Relaxed point defects in Mg3Sb2Pd13 (P4/mmm)

Each is one defect in a periodic cell, named by the atoms that it adds and removes. Nearby atoms may have rearranged, and its site needn't be the most stable one. Unless it was free, the lattice is the bulk crystal's, which may come from another functional.

One interstitial H atom (HMg6Pd26Sb4), relaxed in r2SCAN with the lattice free:
37
Lattice="-4.0273 -4.0273 0 -8.0547 0 0 20.1367 0 -18.3851" pbc="T T T"
Pd 6.052 -4.021 -16.465
Pd 10.079 -4.019 -16.465
Pd 8.067 -2.006 -16.465
Pd 12.092 -2.006 -16.465
Sb 10.079 -2.006 -14.76
Sb 14.107 -2.006 -14.764
Pd 6.052 -4.019 -13.07
Pd 10.079 -4.021 -13.07
Pd 8.065 -2.006 -13.07
Pd 12.094 -2.006 -13.07
Mg 4.038 -4.02 -11.136
Mg 8.066 -4.02 -11.136
Pd 6.052 -2.006 -11.119
Pd 10.079 -2.006 -11.138
Pd 6.052 -4.006 -9.202
H 2.025 -2.006 -9.202
Pd 4.052 -2.006 -9.202
Pd 8.052 -2.006 -9.202
Pd 6.052 -0.006 -9.202
Mg -4.016 -4.02 -7.267
Mg 0.011 -4.02 -7.267
Pd -2.003 -2.006 -7.284
Pd 2.025 -2.006 -7.265
Pd -6.03 -4.021 -5.333
Pd -2.003 -4.019 -5.333
Pd -4.015 -2.006 -5.333
Pd 0.01 -2.006 -5.333
Sb -6.03 -2.006 -3.643
Sb -2.003 -2.006 -3.639
Pd -6.03 -4.019 -1.938
Pd -2.003 -4.021 -1.938
Pd -4.017 -2.006 -1.938
Pd 0.012 -2.006 -1.938
Mg -8.044 -4.02 -0.009
Mg -4.016 -4.02 -0.009
Pd -6.03 -2.006 -0.006
Pd -2.003 -2.006 -0.012
